Relaxed structures from a DFT study of these cases:
- the reaction O-H* + Ru(tmm)(CO)3 → O-Ru(CO)3(tmm·H)* (Ru(tmm)(CO)3 = tricarbonyl(trimethylenemethane)ruthenium) at a full inhibitor layer of butanethiol (bound by BuSH + OH* → C4H9S* + H2O; 2.7 per nm²), less one molecule per cell, on amorphous TiO2 with 4.1 OH per nm²
- the reaction Ru(tmm)(CO)3 → Ru(tmm)(CO)2* + CO (Ru(tmm)(CO)3 = tricarbonyl(trimethylenemethane)ruthenium) at a full inhibitor layer of butanethiol (bound by BuSH + OH* → C4H9S* + H2O; 2.7 per nm²), less one molecule per cell, on amorphous TiO2 with 4.1 OH per nm²
- tricarbonyl(trimethylenemethane)ruthenium adsorbed on a full inhibitor layer of butanethiol (bound by BuSH + OH* → C4H9S* + H2O; 2.7 per nm²) on amorphous TiO2 with 4.1 OH per nm²
- the reaction [C4H9S]* + Ru(tmm)(CO)3 → [C4H9S]Ru(tmm)(CO)2* + CO (Ru(tmm)(CO)3 = tricarbonyl(trimethylenemethane)ruthenium) at a full inhibitor layer of butanethiol (bound by BuSH + OH* → C4H9S* + H2O; 2.7 per nm²), less one molecule per cell, on amorphous TiO2 with 4.1 OH per nm²
- the reaction O-H* + Ru(tmm)(CO)3 → O-Ru(CO)3(tmm·H)* (Ru(tmm)(CO)3 = tricarbonyl(trimethylenemethane)ruthenium) at a full inhibitor layer of butanethiol (bound by BuSH + OH* → C4H9S* + H2O; 2.7 per nm²) on amorphous TiO2 with 4.1 OH per nm²
- the reaction Ru(tmm)(CO)3 → Ru(tmm)(CO)2* + CO (Ru(tmm)(CO)3 = tricarbonyl(trimethylenemethane)ruthenium) at a full inhibitor layer of butanethiol (bound by BuSH + OH* → C4H9S* + H2O; 2.7 per nm²) on amorphous TiO2 with 4.1 OH per nm²
- the reaction [C4H9S]* + Ru(tmm)(CO)3 → [C4H9S]Ru(tmm)(CO)2* + CO (Ru(tmm)(CO)3 = tricarbonyl(trimethylenemethane)ruthenium) at a full inhibitor layer of butanethiol (bound by BuSH + OH* → C4H9S* + H2O; 2.7 per nm²) on amorphous TiO2 with 4.1 OH per nm²
- tricarbonyl(trimethylenemethane)ruthenium adsorbed on a full inhibitor layer of butanethiol (bound by BuSH + OH* → C4H9S* + H2O; 2.7 per nm²), less one molecule per cell, on amorphous TiO2 with 4.1 OH per nm²

They can include metastable forms and reference structures, such as a clean host or a free molecule. Learned potentials proposed many of the starting structures, and made any amorphous part.

A slab (C19H36O75RuS3Ti36), relaxed in r2SCAN+rVV10 with the first 47 atoms held:
170
Lattice="13 0 0 -6.5 11.2583 0 0 0 30" pbc="T T F"
O 7.145 3.862 6
O -3.152 5.491 6.403
O 4.19 3.112 6.476
O 3.922 0.177 6.751
Ti 8.773 4.061 6.781
O -2.293 8.465 6.923
O 9.6 2.466 7.042
Ti 5.65 3.967 7.069
Ti -2.344 6.75 7.475
Ti 3.905 1.723 7.724
O 5.365 5.664 7.66
Ti -2.189 10.043 7.885
O -0.652 6.258 7.987
Ti 9.406 1.253 8.396
O 8.118 4.448 8.43
O 4.618 8.38 8.356
O 4.009 11.092 8.418
O 5.609 2.754 8.466
O 7.615 0.843 8.588
O 2.293 1.978 8.579
O -0.467 9.516 8.633
O -3.709 9.711 8.83
Ti 5.281 6.845 9.042
O 4.681 0.531 9.054
O -3.212 6.684 9.059
O 7.301 7.459 9.077
O 1.489 4.777 9.332
O 6.505 10.214 9.357
Ti 4.756 9.804 9.48
Ti 6.247 1.338 9.596
Ti 8.244 5.801 9.605
Ti 0.101 5.889 9.558
Ti -5.105 9.102 9.731
O 9.809 2.031 9.945
O 3.756 6.204 9.909
Ti 1.299 1.832 10.098
Ti 0.307 9.35 10.187
O 2.165 9.78 10.227
O -0.526 1.768 10.281
O 6.402 5.481 10.282
O 0.693 7.411 10.531
Ti 2.87 4.807 10.566
O -1.097 5.112 10.661
O 4.293 3.589 10.766
O 5.373 8.192 10.752
O -0.17 11.157 10.923
O 1.778 0.325 10.963
O 6.783 2.574 11.075
Ti 10.99 1.419 11.196
O 8.906 5.042 11.156
O 1.809 3.082 11.337
O -1.365 8.973 11.307
O 4.382 10.722 11.26
Ti 5.804 4.262 11.45
O -4.405 8.734 11.426
Ti -2.447 4.936 11.836
Ti 2.67 10.135 11.944
O 1.962 5.521 12.101
O 8.772 0.706 12.192
O 10.689 3.042 12.16
O 4.678 5.616 12.347
Ti 1.531 7.306 12.289
Ti -2.857 8.568 12.313
Ti 5.082 7.528 12.379
O 3.138 8.156 12.357
O 0.944 9.346 12.439
O -2.432 6.762 12.513
Ti 2.172 0.091 12.723
Ti 7.444 1.843 12.686
Ti -0.74 10.404 12.651
O -2.7 10.572 12.733
O 6.806 6.972 13
O 11.924 1.178 13.061
Ti 1.89 3.399 13.212
O 6.298 3.906 13.322
O 6.23 0.758 13.458
O 5.501 8.992 13.49
O 2.222 1.647 13.575
O -5.561 10.343 13.621
O -2.159 4.751 13.778
Ti -1.451 2.977 13.886
O 0.276 3.634 13.938
O 0.542 6.902 13.869
H 0.267 5.975 13.964
Ti 7.326 8.33 14.032
Ti 5.508 10.839 13.959
O 8.335 2.621 14.131
O -3.755 8.187 14.053
O -1.105 9.247 14.077
O 3.588 10.543 14.118
O 3.237 4.059 14.243
Ti 4.754 5.016 14.178
Ti -2.891 6.432 14.407
O 4.313 6.753 14.612
H 7.074 0.344 14.989
Ti 7.472 4.207 15.045
O 8.583 5.605 15.003
Ti -0.299 8.241 15.323
O 10.704 2.432 15.361
O 1.444 8.883 15.44
O -1.597 6.863 15.512
O 7.861 0.336 15.564
O 5.91 4.876 15.631
O 6.762 7.991 15.709
Ti 2.753 10.071 15.682
H -4.624 10.577 15.729
Ti 8.998 1.89 15.818
S 12.705 0.303 16.047
H 2.069 1.863 16.035
H 4.035 0.301 16.075
H 0.627 5.048 16.134
Ti 5.029 7.527 16.132
H 4.4 2.783 16.362
O 4.031 8.981 16.442
O 8.093 3.222 16.533
C -5.086 11.139 16.541
C 2.212 1.142 16.844
O 9.748 0.366 16.91
H -3.086 8.651 16.879
C 3.7 0.829 16.978
H 0.403 3.55 17.029
H 2.053 6.891 17.036
H 10.702 0.402 17.108
C 0.552 4.626 17.14
H 5.603 1.833 17.246
C 4.541 2.078 17.184
S -0.773 9.086 17.427
H -5.16 10.481 17.409
H 2.679 4.5 17.47
H -0.344 5.042 17.607
H 3.862 0.139 17.809
H 1.837 1.614 17.758
H -2.177 6.484 17.816
H 8.346 6.962 17.765
C -2.501 8.605 17.802
C 1.803 4.956 17.942
C 2.009 6.462 18.046
H 4.268 2.598 18.106
S 4.808 6.295 18.056
H 5.191 9.846 18.356
H 1.135 6.919 18.528
C -2.633 7.241 18.459
H -2.883 9.382 18.47
H 9.151 4.731 18.589
O 11.528 2.373 18.734
C 8.904 6.879 18.706
C 3.246 6.898 18.815
H 1.732 4.527 18.949
H 3.297 7.984 18.894
H 6.727 9.108 19.038
C 5.813 9.66 19.223
C 8.74 5.476 19.274
C 11.959 1.556 19.412
H 7.687 5.234 19.431
H -2.077 7.233 19.402
H 8.46 7.611 19.391
H 3.243 6.484 19.826
H 3.414 10.613 19.885
O 2.578 0.411 20.205
H 9.26 5.375 20.23
C 1.443 0.358 20.35
C 5.193 9.535 20.504
Ru 12.556 0.169 20.585
C 4.07 10.394 20.719
H 7.024 8.881 21.461
C 6.1 9.427 21.603
H 3.621 10.432 21.703
C -0.592 1.208 22.185
H 5.706 9.445 22.611
O -0.697 1.789 23.164

A slab (C19H36O75RuS3Ti36), relaxed in r2SCAN+rVV10 with the first 47 atoms held:
170
Lattice="13 0 0 -6.5 11.2583 0 0 0 30" pbc="T T F"
O 7.145 3.862 6
O -3.152 5.491 6.403
O 4.19 3.112 6.476
O 3.922 0.177 6.751
Ti 8.773 4.061 6.781
O -2.293 8.465 6.923
O 9.6 2.466 7.042
Ti 5.65 3.967 7.07
Ti -2.344 6.75 7.475
Ti 3.905 1.723 7.724
O 5.365 5.664 7.66
Ti -2.189 10.043 7.885
O -0.652 6.258 7.987
Ti 9.406 1.253 8.396
O 8.118 4.448 8.43
O 4.618 8.38 8.356
O 4.009 11.092 8.418
O 5.609 2.754 8.466
O 7.615 0.843 8.588
O 2.293 1.978 8.579
O -0.467 9.516 8.633
O -3.709 9.711 8.83
Ti 5.281 6.845 9.042
O 4.681 0.531 9.054
O -3.212 6.684 9.059
O 7.301 7.459 9.077
O 1.489 4.777 9.332
O 6.505 10.214 9.357
Ti 4.756 9.804 9.48
Ti 6.247 1.338 9.596
Ti 8.244 5.801 9.605
Ti 0.101 5.889 9.558
Ti -5.105 9.102 9.731
O 9.809 2.031 9.945
O 3.756 6.204 9.909
Ti 1.299 1.832 10.098
Ti 0.307 9.35 10.187
O 2.165 9.78 10.227
O -0.526 1.768 10.281
O 6.402 5.481 10.282
O 0.693 7.411 10.531
Ti 2.87 4.807 10.566
O -1.097 5.112 10.661
O 4.293 3.589 10.766
O 5.373 8.192 10.752
O -0.17 11.157 10.923
O 1.778 0.325 10.963
O 6.799 2.59 11.053
Ti 10.989 1.413 11.198
O 8.91 5.042 11.154
O 1.806 3.08 11.343
O 4.385 10.715 11.264
Ti 5.809 4.26 11.448
O -4.43 8.707 11.42
O -1.343 8.967 11.356
Ti -2.443 4.921 11.835
Ti 2.661 10.146 11.94
O 1.964 5.527 12.103
O 8.782 0.705 12.2
O 10.688 3.034 12.161
Ti 1.545 7.316 12.285
Ti -2.884 8.542 12.287
O 4.694 5.625 12.366
Ti 5.09 7.531 12.377
O 3.151 8.159 12.37
O 0.957 9.347 12.447
O -2.421 6.752 12.506
Ti 2.186 0.086 12.721
Ti 7.457 1.88 12.678
Ti -0.738 10.403 12.678
O -2.7 10.512 12.771
O 6.822 6.976 12.997
O 11.925 1.172 13.06
Ti 1.899 3.388 13.217
O 6.333 3.901 13.303
O 6.207 0.814 13.402
O 5.502 8.984 13.502
O 2.252 1.637 13.581
O -5.557 10.336 13.582
O -2.141 4.743 13.778
Ti -1.447 2.959 13.892
O 0.572 6.975 13.89
O 0.288 3.602 13.956
H 0.291 6.053 14.011
O -3.728 8.19 14.036
Ti 7.342 8.338 14.014
Ti 5.496 10.835 13.973
O 8.366 2.622 14.127
O 3.256 4.066 14.226
Ti 4.788 5.006 14.192
O -0.941 9.423 14.245
O 3.623 10.56 14.22
Ti -2.867 6.425 14.403
O 4.349 6.725 14.69
H 7.153 0.341 14.763
O 8.613 5.592 15.027
Ti 7.524 4.173 15.054
O 7.868 0.313 15.425
O 10.729 2.401 15.372
Ti -0.224 8.267 15.402
O -1.569 6.888 15.474
H 3.945 0.278 15.639
O 5.942 4.803 15.637
H -4.617 10.53 15.596
O 6.807 8.005 15.702
O 1.49 8.871 15.7
Ti 9.029 1.815 15.844
Ti 2.801 10.115 15.82
H 1.37 5.477 15.939
S 12.744 0.275 16.05
H 4.191 2.764 16.046
H 2.02 1.826 16.116
Ti 5.092 7.541 16.172
H 5.642 1.836 16.431
O 8.134 3.177 16.547
O 4.098 8.981 16.527
C -5.044 11.044 16.456
C 3.785 0.734 16.623
H 0.786 3.959 16.615
C 4.603 2.01 16.717
C 2.294 1.013 16.793
C 0.992 5.004 16.852
H -3.088 8.459 16.863
O 9.602 0.372 17.017
H 0.044 5.48 17.118
H 2.315 7.192 17.34
H -5.094 10.325 17.275
H -2.369 11.252 17.351
H 2.962 4.682 17.635
H 8.313 6.663 17.61
S -0.816 8.856 17.579
H 4.601 2.435 17.724
H 2.074 1.363 17.808
H -2.226 6.283 17.828
C -2.569 8.398 17.822
H 0.581 11.154 17.788
C 2.027 5.152 17.955
H 7.085 1.656 18.091
S 5.064 6.324 18.135
C 2.286 6.621 18.275
O -0.936 3.011 18.382
C -2.738 7.024 18.449
C 7.073 0.669 18.549
C 11.45 2.064 18.526
H -2.995 9.168 18.471
H 9.145 4.51 18.585
C 8.794 6.638 18.595
C 5.199 10.416 18.657
H 1.44 7.03 18.841
O 6.03 9.641 18.756
H 1.703 4.624 18.859
Ru 10.378 0.529 19.011
C 3.572 6.891 19.04
H 6.123 0.567 19.084
C 8.635 5.253 19.203
H 8.267 7.38 19.205
H 7.582 4.969 19.265
H 3.682 7.956 19.256
H 1.837 9.667 19.295
H -2.244 7.01 19.427
C 8.147 0.525 19.569
H 8.357 2.648 19.699
C 2.216 10.515 19.857
H 3.59 6.349 19.989
C 8.708 1.702 20.094
H 9.065 5.213 20.209
C 11.104 0.579 20.711
H 2.552 10.281 20.861
H 9.092 1.743 21.105
O 11.568 0.593 21.758

A slab (C12H30O72S3Ti36), relaxed in r2SCAN+rVV10 with the first 47 atoms held:
153
Lattice="13 0 0 -6.5 11.2583 0 0 0 27.5" pbc="T T F"
O 7.145 3.862 6
O -3.152 5.491 6.403
O 4.19 3.112 6.476
O 3.922 0.177 6.751
Ti 8.773 4.061 6.781
O -2.293 8.465 6.923
O 9.6 2.466 7.042
Ti 5.65 3.967 7.069
Ti -2.344 6.75 7.476
Ti 3.905 1.723 7.724
O 5.365 5.664 7.66
Ti -2.189 10.043 7.885
O -0.652 6.258 7.987
Ti 9.406 1.253 8.396
O 8.118 4.448 8.43
O 4.618 8.38 8.356
O 4.009 11.092 8.418
O 5.609 2.754 8.466
O 7.615 0.843 8.588
O 2.293 1.978 8.579
O -0.467 9.516 8.633
O -3.709 9.711 8.83
Ti 5.281 6.845 9.042
O 4.681 0.531 9.054
O -3.212 6.684 9.059
O 7.301 7.459 9.077
O 1.489 4.777 9.332
O 6.505 10.214 9.357
Ti 4.756 9.804 9.48
Ti 6.247 1.338 9.596
Ti 8.244 5.801 9.605
Ti 0.101 5.889 9.558
Ti -5.105 9.102 9.731
O 9.809 2.031 9.945
O 3.756 6.204 9.909
Ti 1.299 1.832 10.098
Ti 0.307 9.35 10.187
O 2.165 9.78 10.227
O -0.526 1.768 10.281
O 6.402 5.481 10.282
O 0.693 7.411 10.531
Ti 2.87 4.807 10.566
O -1.097 5.112 10.661
O 4.293 3.589 10.766
O 5.373 8.192 10.752
O -0.17 11.157 10.923
O 1.778 0.325 10.963
O 6.784 2.577 11.076
Ti 10.99 1.422 11.197
O 8.916 5.05 11.158
O 1.805 3.086 11.332
O -1.37 8.972 11.306
O 4.381 10.728 11.253
O -4.414 8.731 11.43
Ti 5.8 4.264 11.451
Ti -2.439 4.94 11.843
Ti 2.676 10.128 11.941
O 1.96 5.519 12.102
O 8.775 0.699 12.192
O 10.692 3.045 12.172
O 4.673 5.62 12.336
Ti 1.528 7.308 12.291
Ti -2.864 8.566 12.312
Ti 5.085 7.534 12.383
O 3.136 8.159 12.35
O 0.942 9.341 12.433
O -2.42 6.765 12.523
Ti 2.177 0.094 12.726
Ti 7.442 1.828 12.676
Ti -0.742 10.395 12.653
O -2.702 10.559 12.737
O 6.803 6.971 13.001
O 11.94 1.177 13.067
Ti 1.9 3.411 13.207
O 6.271 3.911 13.334
O 6.22 0.754 13.452
O 5.522 9.013 13.471
O 2.265 1.66 13.553
O -5.54 10.357 13.656
O -2.104 4.767 13.785
Ti -1.438 2.978 13.892
O 0.534 6.894 13.869
O 0.296 3.617 13.955
H 0.265 5.964 13.962
Ti 7.328 8.328 14.036
Ti 5.522 10.848 13.978
O 8.326 2.628 14.109
O -3.749 8.181 14.057
O -1.091 9.248 14.086
O 3.606 10.549 14.118
Ti 4.75 5.036 14.17
O 3.231 4.085 14.251
Ti -2.865 6.439 14.418
O 4.303 6.792 14.557
O 8.602 5.582 14.944
H 7.07 0.336 14.966
Ti 7.458 4.218 15.027
Ti -0.279 8.243 15.329
O 10.697 2.437 15.357
O 1.469 8.879 15.396
O 7.863 0.331 15.533
O 5.922 4.957 15.618
O -1.597 6.886 15.561
H 4.555 2.27 15.656
O 6.75 7.975 15.701
Ti 2.767 10.071 15.676
Ti 8.984 1.891 15.793
H -4.688 10.442 15.821
H 2.122 1.724 15.91
S 12.695 0.297 16.088
Ti 5.004 7.505 16.109
H -2.52 11.189 16.157
H 0.042 4.768 16.31
O 4.045 8.978 16.432
O 8.073 3.221 16.511
C -5.108 11.088 16.591
C 4.658 1.898 16.68
C 2.258 1.071 16.774
H 5.7 1.616 16.844
H 1.793 6.629 16.776
O 9.731 0.376 16.897
C 3.737 0.706 16.894
H 10.677 0.392 17.132
H 0.209 3.215 17.123
H -2.938 8.444 17.125
H 2.424 4.316 17.168
C 0.265 4.296 17.27
H 4.429 2.725 17.357
S -0.656 9.184 17.41
H 8.363 6.957 17.456
H -5.2 10.501 17.507
H 1.931 1.636 17.651
H 9.177 5.418 17.745
C 1.627 4.738 17.789
C 1.748 6.257 17.809
H 3.933 0.258 17.872
H -0.532 4.583 17.961
S 4.553 6.211 17.957
C -2.294 8.606 17.99
C 8.627 6.23 18.227
H -1.684 6.575 18.278
H 0.845 6.691 18.255
H 7.692 5.813 18.609
C 2.934 6.812 18.584
H 2.934 7.902 18.571
H -2.715 9.431 18.57
H 1.786 4.346 18.801
C -2.181 7.361 18.856
C -3.539 6.85 19.34
H 2.894 6.483 19.625
H -1.534 7.589 19.709
H -4.092 7.668 19.816
H -3.369 6.103 20.122

A slab (C19H36O75RuS3Ti36), relaxed in r2SCAN+rVV10 with the first 47 atoms held:
170
Lattice="13 0 0 -6.5 11.2583 0 0 0 30" pbc="T T F"
O 7.145 3.862 6
O -3.152 5.491 6.403
O 4.19 3.112 6.476
O 3.922 0.177 6.751
Ti 8.773 4.061 6.781
O -2.293 8.465 6.923
O 9.6 2.466 7.042
Ti 5.65 3.967 7.07
Ti -2.344 6.75 7.475
Ti 3.905 1.723 7.724
O 5.365 5.664 7.66
Ti -2.189 10.043 7.885
O -0.652 6.258 7.987
Ti 9.406 1.253 8.396
O 8.118 4.448 8.43
O 4.618 8.38 8.356
O 4.009 11.092 8.418
O 5.609 2.754 8.466
O 7.615 0.843 8.588
O 2.293 1.978 8.579
O -0.467 9.516 8.633
O -3.709 9.711 8.83
Ti 5.281 6.845 9.042
O 4.681 0.531 9.054
O -3.212 6.684 9.059
O 7.301 7.459 9.077
O 1.489 4.777 9.332
O 6.505 10.214 9.357
Ti 4.756 9.804 9.48
Ti 6.247 1.338 9.596
Ti 8.244 5.801 9.605
Ti 0.101 5.889 9.558
Ti -5.105 9.102 9.731
O 9.809 2.031 9.945
O 3.756 6.204 9.909
Ti 1.299 1.832 10.098
Ti 0.307 9.35 10.187
O 2.165 9.78 10.227
O -0.526 1.768 10.281
O 6.402 5.481 10.282
O 0.693 7.411 10.531
Ti 2.87 4.807 10.566
O -1.097 5.112 10.661
O 4.293 3.589 10.766
O 5.373 8.192 10.752
O -0.17 11.157 10.923
O 1.778 0.325 10.963
O 6.784 2.575 11.083
Ti 10.989 1.421 11.196
O 8.913 5.053 11.161
O 1.806 3.087 11.33
O -1.361 8.971 11.317
O 4.384 10.727 11.253
Ti 5.801 4.261 11.448
O -4.417 8.732 11.43
Ti -2.44 4.943 11.842
Ti 2.677 10.127 11.941
O 1.96 5.517 12.102
O 8.785 0.704 12.19
O 10.688 3.048 12.169
O 4.67 5.617 12.329
Ti 1.531 7.308 12.289
O 3.139 8.16 12.34
Ti -2.866 8.568 12.305
Ti 5.085 7.531 12.382
O 0.95 9.34 12.438
O -2.413 6.769 12.521
Ti 2.184 0.092 12.727
Ti 7.451 1.823 12.682
Ti -0.732 10.39 12.67
O -2.695 10.553 12.748
O 6.807 6.968 12.996
O 11.929 1.178 13.057
Ti 1.896 3.413 13.203
O 6.26 3.916 13.338
O 6.242 0.746 13.467
O 2.262 1.662 13.549
O 5.531 9.013 13.464
O -5.533 10.357 13.658
O -2.11 4.769 13.783
Ti -1.446 2.984 13.887
O 0.289 3.623 13.946
O 0.542 6.899 13.87
H 0.286 5.968 13.977
Ti 7.335 8.323 14.034
Ti 5.524 10.845 13.957
O 8.321 2.632 14.122
O -3.737 8.189 14.054
O -1.057 9.271 14.121
O 3.6 10.547 14.106
Ti 4.736 5.045 14.163
O 3.222 4.087 14.253
Ti -2.853 6.45 14.416
O 4.292 6.811 14.518
O 8.61 5.605 14.938
H 7.08 0.336 15.046
Ti 7.448 4.253 15.007
O 10.683 2.455 15.356
Ti -0.261 8.236 15.353
O 1.498 8.864 15.427
O 7.887 0.339 15.594
H 4.615 2.07 15.583
O 5.922 5.02 15.602
O -1.584 6.884 15.563
O 6.754 7.958 15.692
Ti 2.786 10.062 15.674
Ti 8.975 1.928 15.817
H 2.157 1.66 15.893
H -4.761 10.368 15.915
S 12.706 0.381 16.029
Ti 5.002 7.481 16.086
H -2.569 11.051 16.171
H 0.425 3.808 16.394
O 4.101 9 16.398
O 8.044 3.278 16.495
H 1.785 6.036 16.538
C 4.698 1.743 16.625
C -5.16 11.082 16.635
C 2.269 1.025 16.774
H 5.727 1.423 16.806
O 9.839 0.4 16.88
H 10.828 0.429 16.88
C 3.73 0.597 16.889
H -2.932 8.449 17.197
H 4.5 2.608 17.263
S -0.635 9.153 17.44
C 0.202 3.966 17.451
H -0.711 4.567 17.51
H 1.974 1.626 17.638
C 1.591 6.07 17.62
H -5.33 10.563 17.58
H 8.911 5.7 17.66
H 0.673 6.654 17.769
H 8.157 7.285 17.817
H 3.921 0.17 17.877
H -0.019 2.99 17.889
S 4.377 6.175 17.875
H 2.281 4.073 18.024
C -2.255 8.549 18.047
C 1.364 4.66 18.148
H 2.684 7.888 18.069
H -1.737 6.475 18.16
H 9.694 3.482 18.308
C 2.714 6.829 18.313
C 8.501 6.414 18.38
H 7.416 2.407 18.511
H -2.643 9.34 18.693
H 7.623 5.953 18.836
C -2.128 7.249 18.828
Ru 9.677 0.697 19.139
C 9.982 2.934 19.199
H 1.175 4.718 19.226
C 11.476 0.193 19.394
C 7.782 1.905 19.398
H 2.631 6.742 19.398
C -3.455 6.78 19.428
H -1.388 7.39 19.622
H 10.919 3.232 19.654
C 2.397 10.316 19.663
O 6.068 11.209 19.677
H 7.039 1.4 20.004
C 8.953 2.405 20.039
H -3.253 5.907 20.055
H -3.851 7.553 20.095
O 1.894 9.412 20.166
C 5.3 8.171 20.419
O 6.391 7.976 20.622
C 9.448 1.559 21.096
H 10.383 1.822 21.575
H 8.731 1.047 21.727

A slab (C18H36O74RuS3Ti36), relaxed in r2SCAN+rVV10 with the first 47 atoms held:
168
Lattice="13 0 0 -6.5 11.2583 0 0 0 30" pbc="T T F"
O 7.145 3.862 6
O -3.152 5.491 6.403
O 4.19 3.112 6.476
O 3.922 0.177 6.751
Ti 8.773 4.061 6.781
O -2.293 8.465 6.923
O 9.6 2.466 7.042
Ti 5.65 3.967 7.07
Ti -2.344 6.75 7.475
Ti 3.905 1.723 7.724
O 5.365 5.664 7.66
Ti -2.189 10.043 7.885
O -0.652 6.258 7.987
Ti 9.406 1.253 8.396
O 8.118 4.448 8.43
O 4.618 8.38 8.356
O 4.009 11.092 8.418
O 5.609 2.754 8.466
O 7.615 0.843 8.588
O 2.293 1.978 8.579
O -0.467 9.516 8.633
O -3.709 9.711 8.83
Ti 5.281 6.845 9.042
O 4.681 0.531 9.054
O -3.212 6.684 9.059
O 7.301 7.459 9.077
O 1.489 4.777 9.332
O 6.505 10.214 9.357
Ti 4.756 9.804 9.48
Ti 6.247 1.338 9.596
Ti 8.244 5.801 9.605
Ti 0.101 5.889 9.558
Ti -5.105 9.102 9.731
O 9.809 2.031 9.945
O 3.756 6.204 9.909
Ti 1.299 1.832 10.098
Ti 0.307 9.35 10.187
O 2.165 9.78 10.227
O -0.526 1.768 10.281
O 6.402 5.481 10.282
O 0.693 7.411 10.531
Ti 2.87 4.807 10.566
O -1.097 5.112 10.661
O 4.293 3.589 10.766
O 5.373 8.192 10.752
O -0.17 11.157 10.923
O 1.778 0.325 10.963
O 6.781 2.569 11.085
Ti 10.99 1.423 11.197
O 8.911 5.047 11.158
O 1.807 3.085 11.334
O -1.375 8.976 11.287
O 4.38 10.727 11.257
Ti 5.802 4.261 11.449
O -4.405 8.747 11.432
Ti -2.442 4.943 11.84
Ti 2.675 10.124 11.938
O 1.963 5.52 12.1
O 8.775 0.697 12.198
O 10.691 3.047 12.168
O 4.674 5.619 12.334
Ti 1.529 7.306 12.29
Ti -2.851 8.576 12.316
Ti 5.085 7.535 12.384
O 3.135 8.163 12.35
O 0.94 9.339 12.429
O -2.424 6.769 12.517
Ti -0.739 10.396 12.649
Ti 2.174 0.092 12.727
Ti 7.44 1.816 12.687
O -2.696 10.583 12.729
O 6.801 6.978 13
O 11.93 1.178 13.062
Ti 1.897 3.407 13.208
O 6.271 3.909 13.33
O 6.238 0.731 13.478
O 5.517 9.021 13.465
O 2.246 1.657 13.562
O -5.538 10.356 13.667
O -2.119 4.768 13.781
Ti -1.443 2.986 13.888
O 0.289 3.631 13.948
O 0.542 6.881 13.868
H 0.286 5.949 13.964
Ti 7.328 8.333 14.041
O -1.132 9.189 14.023
Ti 5.518 10.849 13.968
O 8.319 2.613 14.126
O -3.754 8.185 14.059
O 3.601 10.558 14.148
O 3.229 4.081 14.249
Ti 4.741 5.043 14.167
Ti -2.869 6.447 14.411
O 4.301 6.799 14.549
O 8.592 5.604 14.926
Ti 7.453 4.237 15.007
H 7.06 0.331 15.093
Ti -0.302 8.238 15.304
O 10.692 2.453 15.359
O 1.446 8.901 15.365
O 7.868 0.342 15.634
O 5.921 4.967 15.607
O -1.594 6.872 15.557
O 6.739 7.987 15.701
Ti 2.754 10.06 15.693
Ti 8.983 1.922 15.816
H 4.564 2.291 15.812
H -4.707 10.46 15.902
S 12.703 0.371 16.048
H 2.132 1.745 15.964
Ti 4.996 7.499 16.115
H 0.089 4.811 16.304
H -2.538 11.208 16.312
O 8.077 3.275 16.503
O 4.022 8.965 16.454
C -5.145 11.126 16.646
C 2.226 1.105 16.844
C 4.634 1.917 16.839
O 9.835 0.403 16.892
H 10.823 0.435 16.898
H 1.798 6.673 16.862
C 3.695 0.733 17.03
H 5.669 1.623 17.031
H -2.979 8.399 17.097
H 0.146 3.287 17.187
H 2.402 4.33 17.268
C 0.243 4.37 17.293
S -0.722 9.226 17.341
H 4.395 2.749 17.506
H 8.302 6.952 17.558
H -5.298 10.561 17.568
H 1.864 1.685 17.698
H 9.205 5.444 17.702
H -0.574 4.717 17.93
C 1.596 4.775 17.862
S 4.574 6.15 17.921
C 1.77 6.29 17.893
H 3.85 0.296 18.021
C -2.33 8.594 17.951
H -1.641 6.592 18.233
C 8.654 6.2 18.268
H 10.057 3.283 18.408
H 0.901 6.753 18.375
H -2.774 9.408 18.53
H 7.655 2.568 18.599
C 3.004 6.783 18.635
H 7.77 5.717 18.689
H 3.047 7.869 18.65
C -2.146 7.361 18.823
H 1.707 4.379 18.878
Ru 9.645 0.528 19.162
C 10.266 2.693 19.296
C -3.465 6.799 19.356
C 4.838 10.983 19.386
C 7.943 1.99 19.468
C 2.13 10.263 19.61
O 5.869 10.533 19.639
H 2.992 6.43 19.669
H -1.48 7.618 19.652
H 11.236 2.855 19.751
H -4.012 7.581 19.894
H 7.134 1.577 20.058
C 9.173 2.293 20.123
H -3.232 6.025 20.094
O 1.504 9.418 20.08
C 9.536 1.346 21.148
H 10.498 1.452 21.634
H 8.749 0.928 21.765
